Relaxed surfaces of CuSbAs2 (P21/c)

Miller indices refer to the conventional cell with roughly a = 8.2 Å, b = 5.8 Å, c = 9.2 Å, beta = 116.6°. A slab's termination, or an adsorbate's site, needn't be the most stable one. Unless it was free, the lattice is the bulk crystal's, which may come from another functional.

A (012) slab (24 As, 12 Cu and 12 Sb atoms), relaxed in r2SCAN with the first 16 atoms held:
48
Lattice="8.1705 0 0 3.9983 14.2114 0 0 0 22.0822" pbc="T T F"
As 6.232 8.393 10.477
Sb 8.062 11.722 10.512
Cu 1.976 1.056 10.622
As 4.27 4.765 10.602
As 8.023 4.924 10.598
As 9.985 8.334 10.626
Sb 6.193 1.262 10.796
Cu 4.109 11.815 10.765
Sb 1.978 3.509 11.286
Cu 8.06 7.168 11.317
As 3.9 0.007 11.48
Cu 6.195 3.715 11.461
As 10.354 10.649 11.456
As 4.146 14.059 11.484
Sb 4.107 7.261 11.571
As 5.937 10.59 11.605
As 4.162 9.647 7.036
Sb 4.143 2.3 7.076
As 10.106 13.118 7.112
As 6.218 13.173 7.111
Sb 6.2 6.083 7.215
As 7.93 9.734 7.489
Cu 2.01 5.93 7.836
Cu 8.289 2.361 7.926
Sb 10.158 8.47 7.932
Cu 8.177 12.029 7.95
As 6.326 1.092 8.136
As 8.226 4.702 8.147
As 4.049 4.809 8.134
Cu 6.005 8.535 8.112
Sb 4.098 11.986 8.249
As 2.079 1.096 8.259
As 6.092 3.675 13.823
Sb 8.071 6.997 13.834
As 8.115 0.07 13.936
As 1.845 3.679 13.946
As 8.12 14.174 13.948
Cu 6.163 10.448 13.97
Cu 3.992 6.954 14.132
Sb 10.181 10.513 14.15
Cu 8.052 2.41 14.157
Cu 10.159 13.053 14.246
As 4.238 9.249 14.593
Sb 5.969 12.9 14.867
Sb 4.028 2.471 15.006
As 5.951 5.809 14.971
As 2.063 5.865 14.97
As 8.006 9.336 15.046

A (012) slab (24 As, 12 Cu and 12 Sb atoms), relaxed in r2SCAN with the first 24 atoms held:
48
Lattice="8.1705 0 0 3.9983 14.2114 0 0 0 22.0822" pbc="T T F"
Sb 4.143 2.3 5.826
As 4.162 9.647 5.786
As 10.106 13.118 5.862
As 6.218 13.173 5.861
Sb 6.2 6.083 5.965
As 7.93 9.734 6.239
Cu 2.01 5.93 6.586
Cu 8.289 2.361 6.676
Sb 10.158 8.47 6.682
Cu 8.177 12.029 6.7
As 6.326 1.092 6.886
As 8.226 4.702 6.897
As 4.049 4.809 6.884
Cu 6.005 8.535 6.862
As 2.079 1.096 7.009
Sb 4.098 11.986 6.999
As 6.232 8.393 9.227
As 8.023 4.924 9.348
Sb 8.062 11.722 9.262
Cu 1.976 1.056 9.372
As 4.27 4.765 9.352
As 9.985 8.334 9.376
Sb 6.193 1.262 9.546
Cu 4.109 11.815 9.515
Sb 1.999 3.507 10.032
Cu 8.061 7.176 10.042
As 3.908 0.016 10.238
Cu 6.196 3.706 10.205
As 10.332 10.643 10.172
As 4.15 14.045 10.233
Sb 4.09 7.286 10.412
As 5.926 10.588 10.372
As 6.091 3.669 12.569
Sb 8.071 6.99 12.57
As 8.122 0.061 12.683
As 1.846 3.666 12.693
Cu 6.171 10.444 12.73
As 8.128 14.171 12.706
Cu 8.05 2.402 12.904
Sb 10.175 10.508 12.87
Cu 3.984 6.928 12.955
Cu 10.165 13.046 12.991
As 4.232 9.241 13.315
Sb 5.975 12.897 13.623
As 2.039 5.844 13.739
As 5.967 5.798 13.731
Sb 4.031 2.467 13.757
As 8.015 9.325 13.789

A (012) slab with H added as an adsorbate (24 As, 12 Cu, 1 H and 12 Sb atoms), relaxed in r2SCAN with the first 24 atoms held:
49
Lattice="8.1705 0 0 3.9983 14.2114 0 0 0 22.0822" pbc="T T F"
Sb 4.143 2.3 5.826
As 4.162 9.647 5.786
As 10.106 13.118 5.862
As 6.218 13.173 5.861
Sb 6.2 6.083 5.965
As 7.93 9.734 6.239
Cu 2.01 5.93 6.586
Cu 8.289 2.361 6.676
Sb 10.158 8.47 6.682
Cu 8.177 12.029 6.7
As 6.326 1.092 6.886
As 8.226 4.702 6.897
As 4.049 4.809 6.884
Cu 6.005 8.535 6.862
As 2.079 1.096 7.009
Sb 4.098 11.986 6.999
As 6.232 8.393 9.227
As 8.023 4.924 9.348
Sb 8.062 11.722 9.262
Cu 1.976 1.056 9.372
As 4.27 4.765 9.352
As 9.985 8.334 9.376
Sb 6.193 1.262 9.546
Cu 4.109 11.815 9.515
Sb 1.986 3.508 10.049
Cu 8.058 7.179 10.033
Cu 6.196 3.708 10.21
As 10.333 10.633 10.212
As 4.146 14.052 10.222
As 3.906 0.022 10.254
Sb 4.083 7.234 10.354
As 5.946 10.6 10.365
As 6.084 3.699 12.575
Sb 8.055 7.028 12.559
As 4.092 0.035 12.73
As 8.097 0.105 12.673
As 1.838 3.723 12.707
Cu 6.147 10.498 12.757
Cu 8.048 2.447 12.914
Cu 3.994 6.999 12.906
Sb 10.031 10.611 12.887
Cu 10.123 13.133 13.006
As 4.14 9.336 13.42
Sb 5.942 12.947 13.618
As 5.939 5.844 13.71
As 2.044 5.919 13.715
Sb 4.015 2.534 13.785
As 7.943 9.344 13.819
H 3.934 9.478 14.916

A (012) slab with H added as an adsorbate (24 As, 12 Cu, 1 H and 12 Sb atoms), relaxed in r2SCAN with the first 24 atoms held:
49
Lattice="8.1705 0 0 3.9983 14.2114 0 0 0 22.0822" pbc="T T F"
Sb 4.143 2.3 5.826
As 4.162 9.647 5.786
As 10.106 13.118 5.862
As 6.218 13.173 5.861
Sb 6.2 6.083 5.965
As 7.93 9.734 6.239
Cu 2.01 5.93 6.586
Cu 8.289 2.361 6.676
Sb 10.158 8.47 6.682
Cu 8.177 12.029 6.7
As 6.326 1.092 6.886
As 8.226 4.702 6.897
As 4.049 4.809 6.884
Cu 6.005 8.535 6.862
As 2.079 1.096 7.009
Sb 4.098 11.986 6.999
As 6.232 8.393 9.227
As 8.023 4.924 9.348
Sb 8.062 11.722 9.262
Cu 1.976 1.056 9.372
As 4.27 4.765 9.352
As 9.985 8.334 9.376
Sb 6.193 1.262 9.546
Cu 4.109 11.815 9.515
Sb 1.987 3.506 10.039
Cu 8.059 7.178 10.038
As 3.905 0.02 10.247
Cu 6.195 3.707 10.206
As 10.323 10.627 10.225
As 4.145 14.052 10.227
As 5.957 10.607 10.335
Sb 4.082 7.242 10.386
H 4.616 9.888 12.321
As 6.051 3.681 12.571
Sb 8.027 6.996 12.563
As 4.088 0.008 12.721
As 8.07 0.077 12.675
As 1.808 3.688 12.697
Cu 6.208 10.533 12.732
Cu 8.015 2.419 12.901
Cu 3.926 6.971 12.927
Sb 9.996 10.548 12.925
Cu 10.109 13.075 13.01
Sb 5.936 12.959 13.646
As 5.9 5.82 13.697
As 1.989 5.866 13.737
As 4.028 9.272 13.651
Sb 3.989 2.502 13.779
As 7.9 9.296 13.855

A (10-2) slab (16 As, 8 Cu and 8 Sb atoms), relaxed in r2SCAN with the first 16 atoms held:
32
Lattice="5.8227 0 0 0 14.6435 0 0 0 22.8934" pbc="T T F"
As 1.049 3.312 6.132
As 1.862 10.634 6.132
As 2.863 1.546 6.469
As 0.049 8.867 6.469
Sb 2.152 5.633 7.007
Sb 0.759 12.955 7.007
Sb 4.934 2.589 7.885
Sb 3.8 9.911 7.885
As 2.334 0.047 8.42
As 0.577 7.369 8.42
As 3.621 4.639 8.973
As 5.113 11.96 8.973
Cu 0.849 1.559 9.449
Cu 2.062 8.88 9.449
Cu 4.974 6.295 9.958
Cu 3.76 13.617 9.958
As 2.216 3.25 10.4
As 0.696 10.572 10.4
As 5.168 0.51 10.994
As 3.566 7.832 10.994
Sb 0.797 5.224 11.578
Sb 2.114 12.546 11.578
Sb 3.68 2.231 12.409
Sb 5.054 9.553 12.409
As 2.477 6.798 12.998
As 0.434 14.12 12.998
Cu 1.316 1.66 13.323
Cu 1.596 8.982 13.323
Cu 4.06 5.199 13.48
Cu 4.674 12.521 13.48
As 5.739 3.634 13.555
As 2.995 10.955 13.555

A (10-2) slab (32 As, 16 Cu and 16 Sb atoms), relaxed in r2SCAN with the first 32 atoms held:
64
Lattice="11.6453 0 0 0 14.6435 0 0 0 22.8934" pbc="T T F"
As 1.049 3.312 6.132
As 6.872 3.312 6.132
As 1.862 10.634 6.132
As 7.685 10.634 6.132
As 2.863 1.546 6.469
As 8.685 1.546 6.469
As 0.049 8.867 6.469
As 5.871 8.867 6.469
Sb 2.152 5.633 7.007
Sb 7.975 5.633 7.007
Sb 0.759 12.955 7.007
Sb 6.582 12.955 7.007
Sb 4.934 2.589 7.885
Sb 10.757 2.589 7.885
Sb 3.8 9.911 7.885
Sb 9.623 9.911 7.885
As 2.334 0.047 8.42
As 8.157 0.047 8.42
As 0.577 7.369 8.42
As 6.4 7.369 8.42
As 3.621 4.639 8.973
As 9.444 4.639 8.973
As 5.113 11.96 8.973
As 10.935 11.96 8.973
Cu 0.849 1.559 9.449
Cu 6.672 1.559 9.449
Cu 2.062 8.88 9.449
Cu 7.885 8.88 9.449
Cu 4.974 6.295 9.958
Cu 10.796 6.295 9.958
Cu 3.76 13.617 9.958
Cu 9.583 13.617 9.958
As 2.213 3.253 10.399
As 8.038 3.25 10.399
As 0.697 10.572 10.4
As 6.52 10.573 10.399
As 5.171 0.509 10.995
As 10.991 0.511 10.995
As 3.564 7.833 10.995
As 9.387 7.833 10.995
Sb 0.796 5.228 11.576
Sb 6.622 5.225 11.575
Sb 2.114 12.546 11.579
Sb 7.936 12.548 11.578
Sb 3.682 2.235 12.403
Sb 9.504 2.234 12.405
Sb 5.052 9.556 12.404
Sb 10.874 9.556 12.407
As 2.476 6.801 13.001
As 8.298 6.8 13.001
As 0.436 14.122 12.999
As 6.259 14.122 13.001
Cu 1.315 1.665 13.321
Cu 7.14 1.663 13.326
Cu 1.596 8.985 13.326
Cu 7.419 8.986 13.322
Cu 4.063 5.208 13.488
Cu 9.886 5.206 13.487
Cu 4.675 12.524 13.485
Cu 10.497 12.522 13.481
As 5.738 3.638 13.554
As 11.562 3.636 13.555
As 2.996 10.958 13.557
As 8.816 10.959 13.557

A (011) slab (16 As, 8 Cu and 8 Sb atoms), relaxed in r2SCAN with the first 12 atoms held:
32
Lattice="8.1705 0 0 3.9983 10.0127 0 0 0 24.041" pbc="T T F"
Cu 8.06 6.294 10.687
As 4.27 3.789 10.813
As 8.023 3.938 10.756
Sb 4.107 6.466 10.895
Sb 1.978 2.834 11.877
Cu 6.195 3.086 11.973
Cu 1.976 0.3 12.068
Sb 6.193 0.552 12.164
Sb 8.062 6.933 13.146
As 7.899 9.609 13.228
As 4.146 9.46 13.285
Cu 4.109 7.105 13.354
Sb 2.015 4.482 7.608
Sb 4.155 0.254 8.305
As 4.248 3.107 8.446
As 8.079 2.947 8.523
Cu 2.12 2.032 8.742
Cu 8.346 0.636 9.192
As 6.2 7.072 9.363
As 10.044 6.717 9.451
As 10.366 9.514 9.715
As 6.14 9.482 9.856
As 6.029 3.917 14.184
As 1.803 3.885 14.326
As 10.295 6.681 14.59
As 5.969 6.327 14.678
Cu 7.995 2.75 14.849
Cu 6.051 1.354 15.299
As 8.263 0.439 15.518
As 3.922 0.279 15.595
Sb 4.016 3.132 15.736
Sb 10.154 8.917 16.433

A (011) slab with H added as an adsorbate (16 As, 8 Cu, 1 H and 8 Sb atoms), relaxed in r2SCAN with the first 17 atoms held:
33
Lattice="8.1705 0 0 3.9983 10.0127 0 0 0 24.041" pbc="T T F"
Sb 2.015 4.482 6.358
Sb 4.155 0.254 7.055
As 4.248 3.107 7.196
As 8.079 2.947 7.273
Cu 2.12 2.032 7.492
Cu 8.346 0.636 7.942
As 6.2 7.072 8.113
As 10.044 6.717 8.201
As 10.366 9.514 8.465
As 6.14 9.482 8.606
Cu 8.06 6.294 9.437
As 8.023 3.938 9.506
As 4.27 3.789 9.563
Sb 4.107 6.466 9.645
Sb 1.978 2.834 10.627
Cu 6.195 3.086 10.723
Cu 1.976 0.3 10.818
Sb 6.229 0.562 10.853
As 7.91 9.645 11.881
Sb 8.054 6.977 11.975
As 4.183 9.497 12.015
Cu 4.166 7.119 12.213
As 1.828 3.962 12.929
As 5.996 3.95 12.911
Cu 8.027 2.828 13.456
As 6.003 6.339 13.534
As 10.271 7.17 13.557
Cu 6.045 1.497 13.953
As 3.883 0.397 14.229
As 8.278 0.563 14.208
Sb 3.917 3.167 14.419
H 9.824 6.216 14.651
Sb 10.147 9.228 15.283

A (011) slab with H added as an adsorbate (16 As, 8 Cu, 1 H and 8 Sb atoms), relaxed in r2SCAN with the first 17 atoms held:
33
Lattice="8.1705 0 0 3.9983 10.0127 0 0 0 24.041" pbc="T T F"
Sb 2.015 4.482 6.358
Sb 4.155 0.254 7.055
As 4.248 3.107 7.196
As 8.079 2.947 7.273
Cu 2.12 2.032 7.492
Cu 8.346 0.636 7.942
As 6.2 7.072 8.113
As 10.044 6.717 8.201
As 10.366 9.514 8.465
As 6.14 9.482 8.606
Cu 8.06 6.294 9.437
As 8.023 3.938 9.506
As 4.27 3.789 9.563
Sb 4.107 6.466 9.645
Sb 1.978 2.834 10.627
Cu 6.195 3.086 10.723
Cu 1.976 0.3 10.818
Sb 6.235 0.577 10.847
Sb 8.306 7.031 11.934
As 7.932 9.655 11.902
As 4.17 9.5 12.005
Cu 3.859 7.164 12.175
As 6.086 3.811 12.954
As 1.848 3.944 12.99
As 5.922 6.296 13.063
Cu 8.103 2.763 13.602
As 10.232 6.849 13.722
Cu 6.112 1.41 14.039
As 8.319 0.466 14.238
As 3.942 0.362 14.267
Sb 3.961 3.141 14.447
H 6.212 6.52 14.539
Sb 10.159 9.093 15.279

A (011) slab with H added as an adsorbate (16 As, 8 Cu, 1 H and 8 Sb atoms), relaxed in r2SCAN with the first 17 atoms held:
33
Lattice="8.1705 0 0 3.9983 10.0127 0 0 0 24.041" pbc="T T F"
Sb 2.015 4.482 6.358
Sb 4.155 0.254 7.055
As 4.248 3.107 7.196
As 8.079 2.947 7.273
Cu 2.12 2.032 7.492
Cu 8.346 0.636 7.942
As 6.2 7.072 8.113
As 10.044 6.717 8.201
As 10.366 9.514 8.465
As 6.14 9.482 8.606
Cu 8.06 6.294 9.437
As 8.023 3.938 9.506
As 4.27 3.789 9.563
Sb 4.107 6.466 9.645
Sb 1.978 2.834 10.627
Cu 6.195 3.086 10.723
Cu 1.976 0.3 10.818
Sb 6.208 0.558 10.858
As 7.908 9.645 11.9
Sb 8.144 6.989 12.048
As 4.165 9.52 12.035
Cu 4.464 7.19 12.067
As 1.788 4.025 12.923
As 5.983 3.955 12.908
H 2.952 7.215 13.194
Cu 8.027 2.83 13.459
As 6.06 6.334 13.56
Cu 6.006 1.54 13.927
As 9.886 6.958 14.122
As 3.829 0.452 14.228
As 8.22 0.557 14.224
Sb 3.88 3.218 14.411
Sb 10.052 9.331 15.385

A (011) slab (16 As, 8 Cu and 8 Sb atoms), relaxed in r2SCAN with the first 17 atoms held:
32
Lattice="8.1705 0 0 3.9983 10.0127 0 0 0 24.041" pbc="T T F"
Sb 2.015 4.482 6.358
Sb 4.155 0.254 7.055
As 4.248 3.107 7.196
As 8.079 2.947 7.273
Cu 2.12 2.032 7.492
Cu 8.346 0.636 7.942
As 6.2 7.072 8.113
As 10.044 6.717 8.201
As 10.366 9.514 8.465
As 6.14 9.482 8.606
Cu 8.06 6.294 9.437
As 8.023 3.938 9.506
As 4.27 3.789 9.563
Sb 4.107 6.466 9.645
Sb 1.978 2.834 10.627
Cu 6.195 3.086 10.723
Cu 1.976 0.3 10.818
Sb 6.229 0.55 10.864
Sb 8.127 6.971 11.907
As 7.916 9.615 11.89
As 4.184 9.459 12.011
Cu 4.124 7.09 12.161
As 6.045 3.937 12.924
As 1.825 3.908 13.042
As 6.015 6.341 13.434
As 10.303 6.772 13.421
Cu 8.024 2.768 13.557
Cu 6.069 1.382 13.986
As 8.282 0.467 14.229
As 3.929 0.314 14.257
Sb 4.01 3.136 14.46
Sb 10.153 8.982 15.171
